Relaxed crystal structures

Mn2Rh2B (P4/mmm), relaxed in r2SCAN:
{"group": "P4/mmm", "cell": {"a": 4.129, "c": 3.886}, "sites": [["B", "1a", 0, 0, 0], ["Mn", "2f", 0, 0.5, 0], ["Rh", "1b", 0, 0, 0.5], ["Rh", "1d", 0.5, 0.5, 0.5]]}

Mn3Rh (C2221), relaxed in r2SCAN:
{"group": "C222_1", "cell": {"a": 7.16, "b": 7.864, "c": 7.983}, "sites": [["Mn", "8c", 0.1164, 0.1098, 0.1265], ["Mn", "8c", 0.1155, 0.3677, 0.3833], ["Mn", "8c", 0.1311, 0.3723, 0.8688], ["Rh", "8c", 0.1381, 0.1354, 0.6277]]}

Mn3Rh (Pmma), relaxed in r2SCAN:
{"group": "Pmma", "cell": {"a": 3.861, "b": 3.731, "c": 7.806}, "sites": [["Rh", "2e", 0.25, 0, 0.1313], ["Mn", "2f", 0.25, 0.5, 0.8845], ["Mn", "2e", 0.25, 0, 0.6263], ["Mn", "2f", 0.25, 0.5, 0.3684]]}

Mn7Rh3 (I41md), relaxed in r2SCAN:
{"group": "I4_1md", "cell": {"a": 3.786, "c": 39.037}, "sites": [["Rh", "4a", 0, 0, 0.0013], ["Rh", "4a", 0, 0, 0.0997], ["Mn", "4a", 0, 0, 0.2019], ["Mn", "4a", 0, 0, 0.2984], ["Mn", "4a", 0, 0, 0.4014], ["Mn", "4a", 0, 0, 0.4979], ["Mn", "4a", 0, 0, 0.6001], ["Rh", "4a", 0, 0, 0.6986], ["Mn", "4a", 0, 0, 0.8006], ["Mn", "4a", 0, 0, 0.8991]]}

Mn7Rh3 (Amm2), relaxed in r2SCAN:
{"group": "Amm2", "cell": {"a": 3.848, "b": 3.724, "c": 19.554}, "sites": [["Rh", "2a", 0, 0, 0.003], ["Rh", "2a", 0, 0, 0.2], ["Mn", "2a", 0, 0, 0.4044], ["Mn", "2a", 0, 0, 0.5974], ["Mn", "2a", 0, 0, 0.8011], ["Mn", "2b", 0.5, 0, 0.1021], ["Mn", "2b", 0.5, 0, 0.3008], ["Mn", "2b", 0.5, 0, 0.4962], ["Mn", "2b", 0.5, 0, 0.701], ["Rh", "2b", 0.5, 0, 0.8982]]}

Mn7Rh3 (Cmmm), relaxed in r2SCAN:
{"group": "Cmmm", "cell": {"a": 3.786, "b": 19.485, "c": 3.791}, "sites": [["Rh", "2a", 0, 0, 0], ["Rh", "4i", 0, 0.1977, 0], ["Mn", "4i", 0, 0.399, 0], ["Mn", "2c", 0.5, 0, 0.5], ["Mn", "4j", 0, 0.2959, 0.5], ["Mn", "4j", 0, 0.1002, 0.5]]}
